Relaxed structures from a DFT study of V on Si's site at the Si core of the basal 30° Shockley partial in SiC (P63mc)

They can include metastable forms and reference structures, such as a clean host or a free molecule. Learned potentials proposed many of the starting structures, and made any amorphous part.

The defect in the perfect supercell (C448Si447V, charge -1, net moment 2 μB), relaxed in r2SCAN:
896
Lattice="18.6574 -20.1532 -1.5388 18.6574 20.1532 1.5388 0 0 12.3107" pbc="T T T"
Si 17.773 -17.632 -0.01
C 17.762 -15.725 0.01
Si 15.992 -15.114 0.002
Si 21.324 -15.115 -0.002
C 15.989 -13.223 0
C 21.325 -13.223 0.002
Si 14.215 -12.596 0
Si 19.545 -12.598 -0.001
Si 24.876 -12.598 0
C 14.214 -10.7 0
C 19.546 -10.7 0
C 24.877 -10.701 0
Si 10.661 -10.078 0
Si 15.992 -10.079 0
Si 21.323 -10.079 0
Si 26.653 -10.079 0
C 10.662 -8.19 0
C 15.992 -8.189 0
C 21.323 -8.189 0
C 26.653 -8.189 0
Si 7.108 -7.558 0
Si 12.439 -7.558 0
Si 17.769 -7.559 0
Si 23.099 -7.559 0
Si 28.43 -7.558 0
C 7.111 -5.665 0
C 12.44 -5.663 0
C 17.769 -5.663 0
C 23.099 -5.663 0
C 28.429 -5.664 0
Si 5.332 -5.039 0
Si 10.662 -5.04 0
Si 15.993 -5.04 0
Si 21.323 -5.04 0
Si 26.653 -5.04 0
Si 31.984 -5.037 0
C 5.336 -3.153 0
C 10.664 -3.151 0
C 15.993 -3.151 0
C 21.322 -3.151 0
C 26.651 -3.151 0
C 31.981 -3.15 0
Si 3.553 -2.521 0
Si 8.886 -2.52 0
Si 14.216 -2.52 0
Si 19.546 -2.52 0
Si 24.875 -2.52 0
Si 30.206 -2.519 0
C 35.383 -0.674 0
C 3.56 -0.628 0
C 8.89 -0.625 0
C 14.217 -0.625 0
C 19.546 -0.625 0
C 24.873 -0.625 0
C 30.198 -0.625 0
Si 5.33 -0.003 0
Si 10.664 -0.002 0
Si 15.993 -0.002 0
Si 21.322 -0.001 0
Si 26.651 -0.002 0
Si 31.979 -0.004 0
C 18.656 -18.264 1.541
Si 20.432 -17.639 1.535
C 15.1 -15.738 1.541
C 20.434 -15.738 1.538
Si 18.654 -15.114 1.539
C 13.325 -13.227 1.539
C 18.658 -13.223 1.541
C 23.989 -13.227 1.539
Si 16.881 -12.597 1.538
Si 22.211 -12.596 1.539
C 11.549 -10.701 1.539
C 16.88 -10.7 1.539
C 22.212 -10.7 1.54
Si 13.327 -10.078 1.539
Si 18.658 -10.079 1.539
Si 23.988 -10.079 1.539
C 7.997 -8.19 1.539
C 13.327 -8.189 1.539
C 18.657 -8.188 1.539
C 23.988 -8.189 1.539
C 29.318 -8.19 1.539
Si 9.773 -7.558 1.539
Si 15.104 -7.559 1.539
Si 20.434 -7.559 1.539
Si 25.765 -7.559 1.539
C 9.775 -5.664 1.539
C 15.104 -5.663 1.539
C 20.434 -5.663 1.539
C 25.764 -5.664 1.539
C 31.094 -5.664 1.539
Si 7.997 -5.04 1.539
Si 13.328 -5.04 1.539
Si 18.658 -5.04 1.539
Si 23.988 -5.04 1.539
Si 29.318 -5.039 1.539
C 8 -3.152 1.539
C 13.329 -3.151 1.539
C 18.658 -3.151 1.539
C 23.986 -3.151 1.539
C 29.315 -3.151 1.539
Si 6.221 -2.52 1.539
Si 11.552 -2.52 1.539
Si 16.881 -2.52 1.539
Si 22.211 -2.52 1.539
Si 27.54 -2.52 1.539
Si 32.869 -2.517 1.543
C 6.227 -0.625 1.539
C 11.553 -0.625 1.539
C 16.881 -0.625 1.539
C 22.209 -0.625 1.539
C 27.536 -0.625 1.539
Si 7.999 -0.002 1.539
Si 13.328 -0.002 1.539
Si 18.657 -0.001 1.539
Si 23.986 -0.001 1.539
Si 29.315 -0.002 1.54
Si 34.628 -0.007 1.537
C 2.67 1.889 1.54
C 8 1.887 1.539
C 13.329 1.887 1.539
C 18.658 1.887 1.539
C 23.986 1.887 1.539
C 29.315 1.887 1.539
C 34.644 1.889 1.541
Si 4.44 2.516 1.539
Si 9.774 2.518 1.539
Si 15.104 2.518 1.539
Si 20.434 2.519 1.539
Si 25.764 2.518 1.539
Si 31.096 2.517 1.539
C 4.446 4.414 1.54
C 9.775 4.413 1.539
C 15.105 4.413 1.539
C 20.434 4.413 1.539
C 25.764 4.413 1.539
C 31.094 4.413 1.539
Si 7.996 5.036 1.539
Si 13.327 5.037 1.539
Si 18.658 5.037 1.539
Si 23.988 5.037 1.539
Si 29.319 5.036 1.539
C 7.997 6.926 1.539
C 13.327 6.925 1.539
C 18.657 6.925 1.539
C 23.988 6.925 1.539
C 29.318 6.926 1.539
Si 11.55 7.556 1.539
Si 16.881 7.557 1.539
Si 22.211 7.557 1.539
Si 27.542 7.556 1.539
C 11.55 9.451 1.539
C 16.881 9.451 1.539
C 22.211 9.451 1.539
C 27.542 9.451 1.539
Si 13.327 10.075 1.539
Si 18.657 10.077 1.539
Si 23.988 10.075 1.539
C 13.326 11.962 1.539
C 18.657 11.963 1.539
C 23.99 11.961 1.539
Si 15.103 12.596 1.539
Si 20.433 12.599 1.539
C 15.101 14.487 1.539
C 20.433 14.492 1.539
Si 18.656 15.135 1.539
C 18.656 17.032 1.539
Si 16.851 17.639 1.539
V 18.655 20.08 1.539
C 32.841 -0.624 1.556
Si 2.675 -0.007 1.556
C 0.965 -0.674 1.665
Si 17.77 -17.636 3.075
C 17.767 -15.738 3.079
Si 15.991 -15.118 3.078
Si 21.321 -15.119 3.076
C 15.991 -13.226 3.078
C 21.323 -13.227 3.078
Si 14.216 -12.597 3.077
Si 19.546 -12.596 3.078
Si 24.876 -12.598 3.078
C 14.215 -10.701 3.078
C 19.547 -10.7 3.078
C 24.877 -10.702 3.078
Si 10.661 -10.078 3.078
Si 15.992 -10.079 3.078
Si 21.323 -10.078 3.078
Si 26.653 -10.079 3.078
C 10.662 -8.19 3.078
C 15.992 -8.189 3.078
C 21.323 -8.188 3.078
C 26.653 -8.19 3.078
Si 7.108 -7.558 3.078
Si 12.439 -7.559 3.078
Si 17.769 -7.559 3.078
Si 23.099 -7.559 3.078
Si 28.43 -7.558 3.078
C 7.11 -5.665 3.078
C 12.44 -5.664 3.078
C 17.769 -5.663 3.078
C 23.099 -5.663 3.078
C 28.428 -5.664 3.078
Si 5.332 -5.039 3.077
Si 10.663 -5.04 3.078
Si 15.993 -5.04 3.078
Si 21.323 -5.04 3.078
Si 26.653 -5.04 3.078
Si 31.983 -5.04 3.079
C 5.337 -3.153 3.079
C 10.665 -3.151 3.078
C 15.993 -3.151 3.078
C 21.322 -3.151 3.078
C 26.651 -3.151 3.078
C 31.978 -3.153 3.08
Si 3.558 -2.517 3.077
Si 8.887 -2.52 3.078
Si 14.216 -2.52 3.078
Si 19.546 -2.52 3.077
Si 24.875 -2.52 3.078
Si 30.204 -2.52 3.08
C 3.585 -0.624 3.091
C 8.89 -0.625 3.078
C 14.218 -0.625 3.077
C 19.545 -0.625 3.077
C 24.873 -0.625 3.078
C 30.193 -0.625 3.083
C 35.535 -0.627 3.078
Si 0.011 -0.007 3.088
Si 5.344 -0.001 3.084
Si 10.664 -0.002 3.078
Si 15.993 -0.002 3.078
Si 21.322 -0.001 3.078
Si 26.65 -0.002 3.078
Si 31.97 -0.001 3.084
C 5.337 1.889 3.079
C 10.665 1.887 3.078
C 15.993 1.887 3.078
C 21.322 1.887 3.078
C 26.651 1.887 3.078
C 31.978 1.889 3.081
Si 7.109 2.518 3.078
Si 12.44 2.518 3.078
Si 17.769 2.519 3.078
Si 23.099 2.518 3.078
Si 28.429 2.518 3.078
Si 33.761 2.517 3.075
C 7.111 4.414 3.078
C 12.44 4.413 3.078
C 17.77 4.413 3.078
C 23.099 4.413 3.078
C 28.428 4.413 3.078
Si 5.331 5.035 3.078
Si 10.662 5.037 3.078
Si 15.993 5.037 3.078
Si 21.323 5.037 3.078
Si 26.653 5.037 3.078
Si 31.984 5.036 3.078
C 10.662 6.925 3.078
C 15.992 6.925 3.078
C 21.322 6.925 3.078
C 26.653 6.925 3.078
Si 8.884 7.556 3.078
Si 14.215 7.557 3.078
Si 19.546 7.557 3.078
Si 24.877 7.557 3.078
Si 30.207 7.556 3.078
C 8.884 9.451 3.078
C 14.215 9.451 3.078
C 19.546 9.451 3.078
C 24.877 9.45 3.078
Si 10.661 10.075 3.078
Si 15.992 10.076 3.078
Si 21.323 10.077 3.077
Si 26.653 10.075 3.078
C 15.992 11.963 3.078
C 21.323 11.964 3.077
Si 12.438 12.595 3.078
Si 17.769 12.599 3.076
Si 23.101 12.594 3.078
C 17.768 14.491 3.076
C 23.104 14.485 3.078
Si 15.989 15.112 3.081
Si 21.326 15.113 3.078
C 15.983 16.989 3.086
C 21.335 16.989 3.079
Si 19.56 17.639 3.101
C 18.654 -18.263 4.616
Si 20.433 -17.638 4.616
C 15.101 -15.739 4.616
C 20.434 -15.74 4.616
Si 18.656 -15.118 4.616
C 13.326 -13.227 4.617
C 18.658 -13.226 4.616
C 23.989 -13.228 4.616
Si 16.881 -12.598 4.616
Si 22.211 -12.598 4.616
C 11.55 -10.702 4.617
C 16.881 -10.701 4.616
C 22.212 -10.701 4.616
Si 13.327 -10.079 4.617
Si 18.658 -10.078 4.617
Si 23.988 -10.079 4.616
C 7.997 -8.19 4.617
C 13.327 -8.189 4.617
C 18.657 -8.188 4.617
C 23.988 -8.189 4.616
C 29.318 -8.19 4.617
Si 9.773 -7.558 4.617
Si 15.104 -7.559 4.617
Si 20.434 -7.558 4.616
Si 25.764 -7.559 4.616
C 9.775 -5.664 4.617
C 15.105 -5.663 4.617
C 20.434 -5.663 4.616
C 25.764 -5.664 4.616
C 31.092 -5.666 4.617
Si 7.997 -5.039 4.617
Si 13.328 -5.04 4.617
Si 18.658 -5.04 4.616
Si 23.988 -5.04 4.616
Si 29.317 -5.04 4.617
C 8.001 -3.152 4.617
C 13.329 -3.151 4.617
C 18.658 -3.151 4.616
C 23.986 -3.151 4.616
C 29.314 -3.152 4.618
Si 6.223 -2.519 4.617
Si 11.552 -2.52 4.616
Si 16.881 -2.52 4.617
Si 22.21 -2.52 4.616
Si 27.539 -2.52 4.617
Si 32.871 -2.52 4.617
C 0.888 -0.624 4.637
C 6.234 -0.625 4.621
C 11.555 -0.625 4.616
C 16.881 -0.625 4.616
C 22.209 -0.625 4.616
C 27.534 -0.625 4.618
C 32.866 -0.625 4.618
Si 2.667 -0.005 4.617
Si 8.004 -0.002 4.619
Si 13.329 -0.002 4.616
Si 18.657 -0.001 4.616
Si 23.986 -0.001 4.616
Si 29.312 -0.001 4.619
Si 34.649 -0.004 4.614
C 2.667 1.887 4.616
C 8.001 1.888 4.617
C 13.329 1.887 4.616
C 18.658 1.887 4.616
C 23.986 1.887 4.616
C 29.314 1.888 4.618
C 34.647 1.888 4.616
Si 4.442 2.516 4.616
Si 9.775 2.518 4.617
Si 15.105 2.518 4.616
Si 20.434 2.519 4.616
Si 25.764 2.518 4.616
Si 31.094 2.519 4.617
C 4.443 4.413 4.616
C 9.775 4.413 4.617
C 15.105 4.413 4.616
C 20.434 4.413 4.616
C 25.763 4.413 4.616
C 31.092 4.414 4.617
Si 7.997 5.036 4.617
Si 13.328 5.037 4.616
Si 18.658 5.037 4.616
Si 23.988 5.037 4.616
Si 29.318 5.037 4.617
C 7.997 6.926 4.617
C 13.327 6.925 4.616
C 18.657 6.925 4.616
C 23.987 6.925 4.617
C 29.317 6.926 4.617
Si 11.55 7.556 4.616
Si 16.881 7.557 4.616
Si 22.211 7.557 4.616
Si 27.542 7.557 4.617
C 11.55 9.45 4.617
C 16.881 9.45 4.616
C 22.211 9.451 4.616
C 27.542 9.451 4.617
Si 13.326 10.075 4.617
Si 18.657 10.077 4.616
Si 23.988 10.075 4.617
C 13.325 11.962 4.617
C 18.657 11.963 4.616
C 23.989 11.962 4.617
Si 15.103 12.594 4.618
Si 20.434 12.597 4.617
C 15.1 14.484 4.619
C 20.434 14.487 4.617
Si 18.654 15.113 4.619
C 18.653 16.989 4.625
Si 16.88 17.632 4.615
Si 17.77 -17.636 6.158
C 17.767 -15.738 6.154
Si 15.991 -15.118 6.155
Si 21.321 -15.119 6.157
C 15.991 -13.226 6.155
C 21.323 -13.227 6.155
Si 14.216 -12.597 6.156
Si 19.546 -12.596 6.155
Si 24.876 -12.598 6.155
C 14.215 -10.701 6.155
C 19.547 -10.7 6.155
C 24.877 -10.702 6.155
Si 10.661 -10.078 6.155
Si 15.992 -10.079 6.155
Si 21.323 -10.078 6.155
Si 26.653 -10.079 6.155
C 10.662 -8.19 6.155
C 15.992 -8.189 6.155
C 21.323 -8.188 6.155
C 26.652 -8.19 6.155
Si 7.108 -7.558 6.155
Si 12.439 -7.559 6.155
Si 17.769 -7.559 6.155
Si 23.099 -7.559 6.155
Si 28.43 -7.559 6.155
C 7.109 -5.664 6.155
C 12.44 -5.664 6.155
C 17.769 -5.663 6.155
C 23.099 -5.663 6.155
C 28.428 -5.665 6.155
Si 5.331 -5.038 6.155
Si 10.663 -5.04 6.155
Si 15.993 -5.04 6.155
Si 21.323 -5.04 6.155
Si 26.652 -5.04 6.155
Si 31.982 -5.04 6.155
C 5.334 -3.151 6.155
C 10.666 -3.152 6.155
C 15.993 -3.151 6.155
C 21.322 -3.151 6.155
C 26.649 -3.152 6.155
C 31.979 -3.152 6.155
Si 3.554 -2.517 6.155
Si 8.888 -2.52 6.155
Si 14.217 -2.52 6.155
Si 19.546 -2.52 6.155
Si 24.874 -2.52 6.155
Si 30.205 -2.52 6.155
C 3.562 -0.625 6.155
C 8.895 -0.625 6.155
C 14.217 -0.625 6.155
C 19.545 -0.625 6.155
C 24.871 -0.625 6.155
C 30.201 -0.625 6.155
C 35.534 -0.625 6.155
Si 0 -0.001 6.155
Si 5.336 -0.003 6.155
Si 10.667 -0.002 6.155
Si 15.993 -0.002 6.155
Si 21.322 -0.001 6.155
Si 26.648 -0.001 6.155
Si 31.982 -0.002 6.155
C 5.334 1.887 6.155
C 10.666 1.887 6.155
C 15.993 1.887 6.155
C 21.322 1.887 6.155
C 26.649 1.888 6.155
C 31.98 1.888 6.155
Si 7.109 2.517 6.155
Si 12.44 2.518 6.155
Si 17.77 2.518 6.155
Si 23.099 2.518 6.155
Si 28.428 2.519 6.155
Si 33.761 2.516 6.155
C 7.109 4.413 6.155
C 12.44 4.413 6.155
C 17.77 4.413 6.155
C 23.099 4.413 6.155
C 28.427 4.414 6.155
Si 5.33 5.035 6.155
Si 10.662 5.037 6.155
Si 15.993 5.037 6.155
Si 21.323 5.037 6.155
Si 26.653 5.037 6.155
Si 31.984 5.036 6.155
C 10.662 6.925 6.155
C 15.992 6.925 6.155
C 21.323 6.925 6.155
C 26.652 6.926 6.155
Si 8.884 7.556 6.155
Si 14.215 7.556 6.155
Si 19.546 7.557 6.155
Si 24.876 7.557 6.155
Si 30.207 7.556 6.155
C 14.215 9.45 6.155
C 8.885 9.451 6.155
C 19.546 9.45 6.155
C 24.876 9.451 6.155
Si 10.661 10.075 6.155
Si 15.992 10.075 6.155
Si 21.323 10.076 6.155
Si 26.653 10.075 6.155
C 15.991 11.96 6.156
C 21.323 11.963 6.155
Si 12.438 12.595 6.155
Si 17.768 12.594 6.156
Si 23.099 12.596 6.155
C 17.766 14.484 6.157
C 23.101 14.49 6.155
Si 15.99 15.114 6.156
Si 21.321 15.117 6.154
C 15.988 17 6.156
C 21.324 17.003 6.155
Si 19.542 17.637 6.156
C 18.656 -18.264 7.692
Si 20.432 -17.639 7.698
C 15.1 -15.738 7.692
C 20.434 -15.738 7.695
Si 18.654 -15.115 7.694
C 13.325 -13.227 7.694
C 18.658 -13.223 7.692
C 23.989 -13.227 7.693
Si 16.881 -12.597 7.694
Si 22.211 -12.596 7.693
C 11.549 -10.701 7.694
C 16.88 -10.7 7.694
C 22.212 -10.7 7.693
Si 13.327 -10.078 7.694
Si 18.658 -10.079 7.694
Si 23.988 -10.079 7.694
C 7.997 -8.19 7.694
C 13.327 -8.189 7.694
C 18.657 -8.188 7.694
C 23.988 -8.189 7.694
C 29.318 -8.19 7.694
Si 9.773 -7.558 7.694
Si 15.104 -7.559 7.694
Si 20.434 -7.559 7.694
Si 25.764 -7.559 7.694
C 9.775 -5.664 7.694
C 15.105 -5.663 7.694
C 20.434 -5.663 7.694
C 25.764 -5.664 7.694
C 31.092 -5.666 7.694
Si 7.997 -5.039 7.694
Si 13.328 -5.04 7.694
Si 18.658 -5.04 7.694
Si 23.987 -5.04 7.694
Si 29.317 -5.04 7.694
C 8.001 -3.152 7.693
C 13.329 -3.151 7.694
C 18.658 -3.151 7.694
C 23.986 -3.151 7.694
C 29.314 -3.152 7.693
Si 6.223 -2.519 7.694
Si 11.552 -2.52 7.694
Si 16.881 -2.52 7.694
Si 22.21 -2.52 7.694
Si 27.539 -2.52 7.694
Si 32.871 -2.52 7.694
C 0.888 -0.624 7.674
C 6.234 -0.625 7.69
C 11.555 -0.625 7.695
C 16.881 -0.625 7.694
C 22.209 -0.625 7.694
C 27.534 -0.625 7.692
C 32.866 -0.625 7.693
Si 2.667 -0.005 7.694
Si 8.003 -0.002 7.692
Si 13.329 -0.002 7.694
Si 18.657 -0.001 7.694
Si 23.986 -0.001 7.694
Si 29.312 -0.001 7.692
Si 34.649 -0.004 7.697
C 2.667 1.887 7.694
C 8.001 1.888 7.694
C 13.329 1.887 7.694
C 18.658 1.887 7.694
C 23.986 1.887 7.694
C 29.314 1.888 7.693
C 34.647 1.888 7.694
Si 4.442 2.516 7.695
Si 9.775 2.518 7.694
Si 15.105 2.518 7.694
Si 20.434 2.518 7.694
Si 25.764 2.518 7.694
Si 31.094 2.519 7.694
C 4.443 4.413 7.694
C 9.775 4.413 7.694
C 15.105 4.413 7.694
C 20.434 4.413 7.694
C 25.763 4.413 7.694
C 31.092 4.414 7.694
Si 7.997 5.036 7.694
Si 13.328 5.037 7.694
Si 18.658 5.037 7.694
Si 23.988 5.037 7.694
Si 29.318 5.037 7.694
C 7.997 6.926 7.694
C 13.327 6.925 7.694
C 18.658 6.925 7.694
C 23.987 6.925 7.694
C 29.317 6.926 7.694
Si 11.55 7.556 7.694
Si 16.881 7.557 7.694
Si 22.211 7.557 7.694
Si 27.542 7.557 7.694
C 16.881 9.449 7.694
C 11.55 9.45 7.694
C 22.211 9.451 7.694
C 27.542 9.451 7.694
Si 13.326 10.075 7.694
Si 18.658 10.075 7.694
Si 23.988 10.076 7.694
C 13.325 11.962 7.694
C 18.658 11.961 7.694
C 23.989 11.964 7.694
Si 15.103 12.595 7.694
Si 20.434 12.597 7.694
C 15.1 14.487 7.694
C 20.434 14.489 7.694
Si 18.655 15.114 7.694
C 18.655 16.998 7.694
Si 16.879 17.634 7.694
Si 17.773 -17.632 9.242
C 17.762 -15.725 9.223
Si 15.992 -15.114 9.231
Si 21.324 -15.115 9.234
C 15.989 -13.223 9.233
C 21.325 -13.223 9.231
Si 14.215 -12.596 9.233
Si 19.545 -12.598 9.233
Si 24.876 -12.598 9.233
C 14.214 -10.7 9.233
C 19.546 -10.7 9.233
C 24.877 -10.702 9.233
Si 10.661 -10.078 9.233
Si 15.992 -10.079 9.233
Si 21.323 -10.079 9.233
Si 26.653 -10.079 9.233
C 10.662 -8.19 9.233
C 15.992 -8.189 9.233
C 21.323 -8.189 9.233
C 26.653 -8.19 9.233
Si 7.108 -7.558 9.233
Si 12.439 -7.558 9.233
Si 17.769 -7.559 9.233
Si 23.099 -7.559 9.233
Si 28.43 -7.558 9.233
C 7.11 -5.665 9.233
C 12.44 -5.664 9.233
C 17.769 -5.663 9.233
C 23.099 -5.664 9.233
C 28.428 -5.664 9.233
Si 5.332 -5.039 9.233
Si 10.663 -5.04 9.233
Si 15.993 -5.04 9.233
Si 21.323 -5.04 9.233
Si 26.653 -5.04 9.233
Si 31.983 -5.04 9.232
C 5.337 -3.153 9.232
C 10.665 -3.151 9.233
C 15.993 -3.151 9.233
C 21.322 -3.151 9.233
C 26.651 -3.151 9.233
C 31.978 -3.153 9.23
Si 3.559 -2.517 9.233
Si 8.887 -2.52 9.233
Si 14.216 -2.52 9.233
Si 19.546 -2.52 9.233
Si 24.875 -2.52 9.233
Si 30.204 -2.52 9.231
C 3.585 -0.624 9.22
C 8.89 -0.625 9.233
C 14.218 -0.625 9.233
C 19.545 -0.625 9.233
C 24.873 -0.625 9.233
C 30.193 -0.625 9.227
C 35.535 -0.627 9.233
Si 0.011 -0.007 9.223
Si 5.344 -0.001 9.227
Si 10.664 -0.002 9.233
Si 15.993 -0.002 9.233
Si 21.322 -0.001 9.233
Si 26.65 -0.002 9.233
Si 31.97 -0.001 9.227
C 5.337 1.889 9.232
C 10.665 1.887 9.233
C 15.993 1.887 9.233
C 21.322 1.887 9.233
C 26.651 1.887 9.233
C 31.978 1.889 9.23
Si 7.109 2.518 9.232
Si 12.44 2.518 9.233
Si 17.769 2.518 9.233
Si 23.099 2.518 9.233
Si 28.429 2.518 9.233
Si 33.761 2.517 9.235
C 7.111 4.414 9.232
C 12.44 4.413 9.233
C 17.77 4.413 9.233
C 23.099 4.413 9.233
C 28.428 4.413 9.233
Si 5.331 5.035 9.233
Si 10.662 5.036 9.233
Si 15.993 5.037 9.233
Si 21.323 5.037 9.233
Si 26.653 5.037 9.233
Si 31.984 5.036 9.233
C 10.662 6.925 9.233
C 15.992 6.925 9.233
C 21.323 6.925 9.233
C 26.652 6.925 9.233
Si 8.884 7.556 9.233
Si 14.215 7.556 9.233
Si 19.546 7.557 9.233
Si 24.876 7.557 9.233
Si 30.207 7.556 9.233
C 14.215 9.45 9.233
C 8.884 9.451 9.233
C 19.546 9.45 9.233
C 24.877 9.451 9.233
Si 10.661 10.075 9.233
Si 15.992 10.075 9.233
Si 21.323 10.076 9.233
Si 26.653 10.075 9.233
C 15.991 11.96 9.232
C 21.323 11.963 9.233
Si 12.438 12.595 9.233
Si 17.768 12.594 9.232
Si 23.099 12.596 9.233
C 17.766 14.484 9.231
C 23.101 14.49 9.233
Si 15.99 15.114 9.233
Si 21.321 15.117 9.234
C 15.988 17 9.232
C 21.324 17.003 9.233
Si 19.542 17.637 9.232
C 0.965 -0.674 10.646
C 18.657 -18.173 10.772
Si 20.424 -17.632 10.772
C 15.103 -15.738 10.772
C 20.446 -15.726 10.772
Si 18.657 -15.126 10.772
C 13.325 -13.227 10.772
C 18.657 -13.227 10.772
C 23.989 -13.227 10.772
Si 16.881 -12.598 10.772
Si 22.21 -12.597 10.772
C 11.549 -10.702 10.772
C 16.88 -10.7 10.772
C 22.212 -10.7 10.772
Si 13.327 -10.078 10.772
Si 18.658 -10.079 10.772
Si 23.988 -10.079 10.772
C 7.997 -8.19 10.772
C 13.327 -8.188 10.772
C 18.657 -8.188 10.772
C 23.988 -8.189 10.772
C 29.318 -8.19 10.772
Si 9.773 -7.558 10.772
Si 15.104 -7.559 10.772
Si 20.434 -7.559 10.772
Si 25.765 -7.559 10.772
C 9.775 -5.664 10.772
C 15.105 -5.663 10.772
C 20.434 -5.663 10.772
C 25.764 -5.664 10.772
C 31.094 -5.664 10.772
Si 7.997 -5.04 10.772
Si 13.328 -5.04 10.772
Si 18.658 -5.04 10.772
Si 23.988 -5.04 10.772
Si 29.318 -5.039 10.772
C 8 -3.152 10.772
C 13.329 -3.151 10.772
C 18.658 -3.151 10.772
C 23.986 -3.151 10.772
C 29.315 -3.151 10.772
Si 6.221 -2.52 10.772
Si 11.552 -2.52 10.772
Si 16.881 -2.52 10.772
Si 22.21 -2.52 10.772
Si 27.54 -2.52 10.772
Si 32.869 -2.517 10.768
C 6.227 -0.625 10.771
C 11.553 -0.625 10.772
C 16.881 -0.625 10.772
C 22.209 -0.625 10.772
C 27.536 -0.625 10.771
C 32.841 -0.624 10.755
Si 2.675 -0.007 10.755
Si 7.999 -0.002 10.772
Si 13.328 -0.002 10.772
Si 18.657 -0.001 10.772
Si 23.986 -0.002 10.772
Si 29.315 -0.002 10.771
Si 34.628 -0.007 10.774
C 2.67 1.889 10.771
C 8 1.887 10.772
C 13.329 1.887 10.772
C 18.658 1.887 10.772
C 23.986 1.887 10.772
C 29.315 1.887 10.771
C 34.644 1.889 10.77
Si 4.44 2.516 10.771
Si 9.774 2.518 10.772
Si 15.104 2.518 10.772
Si 20.434 2.519 10.772
Si 25.764 2.518 10.772
Si 31.096 2.517 10.772
C 4.446 4.414 10.771
C 9.775 4.413 10.772
C 15.105 4.413 10.772
C 20.434 4.413 10.772
C 25.764 4.413 10.772
C 31.094 4.413 10.772
Si 7.996 5.036 10.772
Si 13.327 5.037 10.772
Si 18.658 5.037 10.772
Si 23.988 5.037 10.772
Si 29.319 5.036 10.772
C 7.997 6.926 10.772
C 13.327 6.925 10.772
C 18.657 6.925 10.772
C 23.988 6.925 10.772
C 29.318 6.926 10.772
Si 11.55 7.556 10.772
Si 16.881 7.557 10.772
Si 22.211 7.557 10.772
Si 27.542 7.556 10.772
C 11.55 9.45 10.772
C 16.881 9.45 10.772
C 22.211 9.451 10.772
C 27.542 9.451 10.772
Si 13.326 10.075 10.772
Si 18.657 10.077 10.772
Si 23.988 10.075 10.771
C 13.325 11.962 10.772
C 18.657 11.963 10.772
C 23.989 11.962 10.771
Si 15.103 12.594 10.771
Si 20.434 12.597 10.771
C 15.1 14.484 10.769
C 20.435 14.487 10.771
Si 18.655 15.113 10.769
C 18.653 16.989 10.764
Si 16.88 17.632 10.774
C 5.334 1.887 12.311
C 10.664 1.887 12.311
C 15.993 1.887 12.311
C 21.322 1.887 12.311
C 26.651 1.887 12.311
C 31.981 1.887 12.311
Si 7.107 2.517 12.311
Si 12.439 2.518 12.311
Si 17.769 2.518 12.311
Si 23.099 2.518 12.311
Si 28.43 2.517 12.311
Si 33.764 2.515 12.311
C 7.11 4.413 12.311
C 12.44 4.413 12.311
C 17.769 4.413 12.311
C 23.099 4.413 12.311
C 28.429 4.413 12.311
Si 5.33 5.035 12.311
Si 10.662 5.036 12.311
Si 15.993 5.037 12.311
Si 21.323 5.037 12.311
Si 26.654 5.036 12.311
Si 31.986 5.035 12.311
C 10.662 6.925 12.311
C 15.992 6.925 12.311
C 21.323 6.925 12.311
C 26.653 6.925 12.311
Si 8.884 7.556 12.311
Si 14.215 7.557 12.311
Si 19.546 7.558 12.311
Si 24.877 7.557 12.31
Si 30.207 7.556 12.311
C 8.884 9.451 12.311
C 14.215 9.451 12.311
C 19.546 9.451 12.311
C 24.877 9.45 12.31
Si 10.661 10.075 12.311
Si 15.992 10.076 12.311
Si 21.323 10.077 12.311
Si 26.654 10.075 12.311
C 15.992 11.963 12.31
C 21.323 11.964 12.311
Si 12.438 12.595 12.311
Si 17.769 12.599 12.312
Si 23.101 12.594 12.311
C 17.768 14.491 12.312
C 23.104 14.485 12.31
Si 15.989 15.113 12.307
Si 21.326 15.113 12.31
C 15.983 16.989 12.303
C 21.335 16.989 12.309
Si 19.56 17.639 12.287
